Relaxed structures: Fmmm Rb2P3(011) on P63cm GdInO3(10-10)

2 cells of Rb2P3(011) on 2 of GdInO3(10-10), with [21-1] along [0001]; the film is strained by +1.7% and −2.2% in the plane and +0.4% along its normal. The learned potential PET-MAD placed the film on the substrate, for up to three pairs of terminations. DFT then relaxed up to 6 Å on each side of the interface, with the rest of the substrate held and the rest of the film rigid, and the same atoms of each slab alone.

The interface (Gd48In48O144P72Rb48), relaxed in r2SCAN+rVV10:
360
Lattice="0 12.2973 0 -12.6468 0 0 0 0 60.48" pbc="T T F"
O -10.865 0.852 7.41
O -4.541 0.852 7.41
O -8.1 7.002 7.407
O -1.777 7.002 7.407
O -6.531 3.331 7.458
O -0.208 3.331 7.458
O -12.435 9.483 7.457
O -6.112 9.483 7.457
In -10.811 2.868 7.617
In -4.488 2.868 7.617
O -10.53 4.885 7.627
O -4.207 4.885 7.627
In -8.156 9.017 7.616
In -1.833 9.017 7.616
O -8.439 11.033 7.625
O -2.116 11.033 7.625
Gd -6.393 5.624 7.701
Gd -0.069 5.624 7.701
Gd -12.576 11.775 7.701
Gd -6.252 11.775 7.701
Gd -9.471 0.007 9.228
Gd -3.148 0.007 9.228
Gd -9.498 6.156 9.228
Gd -3.175 6.156 9.228
O -7.21 0.72 9.275
O -0.887 0.72 9.275
O -9.506 2.428 9.303
O -3.182 2.428 9.303
In -7.439 2.824 9.254
In -1.115 2.824 9.254
O -11.759 6.868 9.273
O -5.435 6.868 9.273
O -9.463 8.577 9.3
O -3.14 8.577 9.3
In -11.531 8.974 9.252
In -5.208 8.974 9.252
O -7.592 4.962 9.382
O -1.269 4.962 9.382
O -11.376 11.111 9.382
O -5.053 11.111 9.382
O -10.468 4.936 10.945
O -4.144 4.936 10.945
O -8.502 11.085 10.946
O -2.179 11.085 10.946
In -10.559 2.829 11.11
In -4.235 2.829 11.11
O -6.34 3.152 11.068
O -0.017 3.152 11.068
Gd -6.327 5.719 11.146
Gd -0.004 5.719 11.146
In -8.412 8.978 11.109
In -2.088 8.978 11.109
O -12.63 9.302 11.068
O -6.306 9.302 11.068
Gd -12.643 11.868 11.146
Gd -6.32 11.868 11.146
O -10.624 0.753 11.273
O -4.301 0.753 11.273
O -8.346 6.902 11.271
O -2.022 6.902 11.271
O -7.469 0.761 12.74
O -1.146 0.761 12.74
O -11.501 6.91 12.74
O -5.178 6.91 12.74
In -7.378 2.837 12.898
In -1.054 2.837 12.898
O -9.485 3.176 12.899
O -3.162 3.176 12.899
Gd -9.485 5.714 12.899
Gd -3.162 5.714 12.899
In -11.592 8.985 12.898
In -5.269 8.985 12.898
O -9.485 9.324 12.899
O -3.162 9.324 12.899
Gd -9.485 11.863 12.899
Gd -3.162 11.863 12.899
O -7.289 4.933 13.052
O -0.966 4.933 13.052
O -11.681 11.082 13.052
O -5.358 11.082 13.052
Gd -6.323 0.023 14.724
Gd 0 0.023 14.724
O -10.355 0.761 14.724
O -4.032 0.761 14.724
O -6.323 2.46 14.724
O 0 2.46 14.724
In -10.538 2.837 14.724
In -4.215 2.837 14.724
O -10.716 4.933 14.724
O -4.392 4.933 14.724
Gd -6.323 6.172 14.724
Gd 0 6.172 14.724
O -8.615 6.91 14.724
O -2.291 6.91 14.724
O -6.323 8.609 14.724
O 0 8.609 14.724
In -8.432 8.985 14.724
In -2.109 8.985 14.724
O -8.255 11.082 14.724
O -1.931 11.082 14.724
O -7.289 4.933 16.397
O -0.966 4.933 16.397
O -11.681 11.082 16.397
O -5.358 11.082 16.397
O -9.485 3.176 16.55
O -3.162 3.176 16.55
Gd -9.485 5.714 16.55
Gd -3.162 5.714 16.55
O -9.485 9.324 16.55
O -3.162 9.324 16.55
Gd -9.485 11.863 16.55
Gd -3.162 11.863 16.55
In -7.378 2.837 16.551
In -1.054 2.837 16.551
In -11.592 8.985 16.551
In -5.269 8.985 16.551
O -7.469 0.761 16.709
O -1.146 0.761 16.709
O -11.501 6.91 16.709
O -5.178 6.91 16.709
O -10.631 0.761 18.216
O -4.307 0.761 18.216
O -8.339 6.91 18.216
O -2.016 6.91 18.216
In -10.54 2.837 18.374
In -4.216 2.837 18.374
O -6.323 3.176 18.375
O 0 3.176 18.375
Gd -6.323 5.714 18.375
Gd 0 5.714 18.375
In -8.431 8.985 18.374
In -2.107 8.985 18.374
O -6.323 9.324 18.375
O 0 9.324 18.375
Gd -6.323 11.863 18.375
Gd 0 11.863 18.375
O -10.451 4.933 18.528
O -4.127 4.933 18.528
O -8.52 11.082 18.528
O -2.196 11.082 18.528
Gd -9.485 0.023 20.201
Gd -3.162 0.023 20.201
O -7.194 0.761 20.201
O -0.87 0.761 20.201
O -9.485 2.46 20.201
O -3.162 2.46 20.201
In -7.376 2.837 20.201
In -1.053 2.837 20.201
O -7.554 4.933 20.201
O -1.23 4.933 20.201
Gd -9.485 6.172 20.201
Gd -3.162 6.172 20.201
O -11.777 6.91 20.201
O -5.453 6.91 20.201
O -9.485 8.609 20.201
O -3.162 8.609 20.201
In -11.594 8.985 20.201
In -5.271 8.985 20.201
O -11.416 11.082 20.201
O -5.093 11.082 20.201
O -10.451 4.933 21.873
O -4.127 4.933 21.873
O -8.52 11.082 21.873
O -2.196 11.082 21.873
In -10.54 2.837 22.027
In -4.216 2.837 22.027
O -6.323 3.176 22.026
O 0 3.176 22.026
Gd -6.323 5.714 22.026
Gd 0 5.714 22.026
In -8.431 8.985 22.027
In -2.107 8.985 22.027
O -6.323 9.324 22.026
O 0 9.324 22.026
Gd -6.323 11.863 22.026
Gd 0 11.863 22.026
O -10.631 0.761 22.185
O -4.307 0.761 22.185
O -8.339 6.91 22.185
O -2.016 6.91 22.185
O -7.486 0.771 23.652
O -1.13 0.768 23.71
O -11.514 6.928 23.701
O -5.19 6.918 23.682
In -7.427 2.837 23.803
O -3.16 3.168 23.837
Gd -9.493 5.711 23.813
Gd -3.149 5.72 23.8
In -5.229 8.987 23.849
O -9.501 9.311 23.828
Gd -3.148 11.847 23.788
Gd -9.505 11.873 23.821
In -1.044 2.838 23.892
O -9.548 3.154 23.909
In -11.633 8.992 23.919
O -3.119 9.295 23.89
O -7.297 4.924 24.003
O -0.961 4.933 24.016
O -11.694 11.083 24.027
O -5.35 11.076 24.006
O -4.07 0.734 25.591
O -6.358 2.434 25.614
In -4.259 2.827 25.632
O -4.431 4.944 25.568
O -10.713 4.966 25.638
In -8.338 8.964 25.566
O -8.208 11.106 25.568
O -1.931 11.066 25.617
Gd -6.334 0.022 25.687
O -10.358 0.759 25.747
Gd -6.294 6.203 25.702
O -8.572 6.859 25.658
O -2.311 6.895 25.686
O -6.255 8.626 25.696
Gd -12.644 0.032 25.77
O -0.077 2.474 25.779
In -10.652 2.847 25.778
Gd -0.016 6.176 25.755
O -12.636 8.595 25.802
In -2.109 8.97 25.809
In -7.721 2.853 27.203
Gd -3.192 11.851 27.22
O -7.32 4.85 27.319
Gd -3.195 5.578 27.286
Gd -9.511 5.712 27.317
O -9.309 9.358 27.287
O -3.356 3.251 27.425
O -1.049 4.974 27.353
O -11.599 11.017 27.355
O -5.365 11.174 27.433
Gd -9.411 11.66 27.354
O -1.385 0.748 27.553
O -7.679 0.882 27.622
In -1.279 2.848 27.636
O -9.709 3.366 27.624
O -4.952 6.974 27.605
In -11.277 8.947 27.598
In -5.24 9.057 27.588
O -3.091 9.506 27.645
O -11.347 6.891 27.659
Rb -0.723 10.882 29.289
Rb -5.755 4.826 29.408
Rb -0.318 6.48 29.837
P -7.048 9.399 29.751
Rb -6.245 0.339 29.864
P -0.785 3.261 30.132
P -8.854 10.571 30.194
P -10.659 9.361 30.443
P -2.696 4.168 30.634
P -6.917 7.48 30.615
Rb -10.073 3.215 30.678
P -0.255 1.365 30.962
Rb -3.856 9.679 31.125
P -8.61 6.473 31.384
P -4.219 2.867 31.454
P -10.405 7.606 31.723
P -1.774 0.157 31.839
P -3.698 0.961 32.254
Rb -10.841 12.007 32.818
Rb -4.613 6.011 32.872
Rb -7.681 9.425 33.207
Rb -1.259 3.213 33.463
P -8.674 2.197 33.861
P -2.345 8.356 33.892
P -7.966 0.271 34.509
P -10.633 2.845 34.483
P -1.665 6.411 34.489
P -4.328 8.999 34.471
Rb -5.235 2.438 35.053
Rb -8.374 5.533 35.076
Rb -11.558 8.586 35.053
Rb -2.051 11.682 35.076
P -11.92 1.563 35.66
P -2.943 5.13 35.655
P -5.596 7.711 35.66
P -9.266 11.278 35.655
P -4.906 5.767 36.25
P -11.229 11.915 36.25
Rb -12.282 4.809 36.832
Rb -5.958 10.958 36.832
Rb -8.896 1.951 37.313
Rb -2.573 8.1 37.313
P -3.619 0.998 37.907
P -9.943 7.146 37.907
P -5.594 1.627 38.489
P -9.263 5.194 38.484
P -11.918 7.776 38.489
P -2.94 11.342 38.484
Rb -0.162 1.222 39.073
Rb -3.302 4.317 39.097
Rb -6.486 7.37 39.073
Rb -9.625 10.466 39.097
P -6.847 0.346 39.681
P -10.517 3.913 39.676
P -0.524 6.495 39.681
P -4.194 10.062 39.676
P -12.48 4.551 40.27
P -6.157 10.699 40.27
Rb -7.209 3.593 40.852
Rb -0.886 9.742 40.852
Rb -3.823 0.735 41.334
Rb -10.147 6.884 41.334
P -4.87 5.93 41.928
P -11.194 12.079 41.928
P -0.522 0.411 42.509
P -4.191 3.977 42.505
P -6.845 6.559 42.509
P -10.514 10.126 42.505
Rb -7.737 0.005 43.094
Rb -10.876 3.101 43.117
Rb -1.413 6.154 43.094
Rb -4.553 9.249 43.117
P -5.444 2.697 43.696
P -8.098 5.279 43.701
P -11.768 8.846 43.696
P -1.774 11.428 43.701
P -7.408 3.334 44.291
P -1.084 9.483 44.291
Rb -2.136 2.377 44.873
Rb -8.46 8.526 44.873
Rb -5.074 5.667 45.355
Rb -11.398 11.816 45.355
P -12.444 4.714 45.949
P -6.121 10.862 45.949
P -11.765 2.761 46.525
P -1.772 5.343 46.53
P -5.441 8.91 46.525
P -8.096 11.492 46.53
Rb -5.803 1.885 47.138
Rb -8.987 4.938 47.115
Rb -12.127 8.033 47.138
Rb -2.664 11.086 47.115
P -0.379 1.469 47.705
P -3.039 4.054 47.702
P -6.702 7.617 47.705
P -9.362 10.203 47.702
P -2.323 2.132 48.368
P -8.646 8.281 48.368
Rb -9.652 1.232 48.814
Rb -3.329 7.381 48.814
Rb -12.633 4.477 49.344
Rb -6.309 10.626 49.344
P -7.433 3.448 49.975
P -1.109 9.597 49.975
P -6.695 1.581 50.762
P -9.313 4.176 50.756
P -0.372 7.73 50.762
P -2.99 10.325 50.756
Rb -4.059 3.792 50.946
Rb -10.383 9.94 50.946
Rb -0.644 0.552 51.019
Rb -6.967 6.7 51.019
P -8.07 0.225 51.697
P -10.667 2.785 51.677
P -1.746 6.373 51.697
P -4.343 8.934 51.677
P -10.017 0.851 52.251
P -3.694 6.999 52.251
Rb -11.423 5.697 53.076
Rb -5.099 11.846 53.076
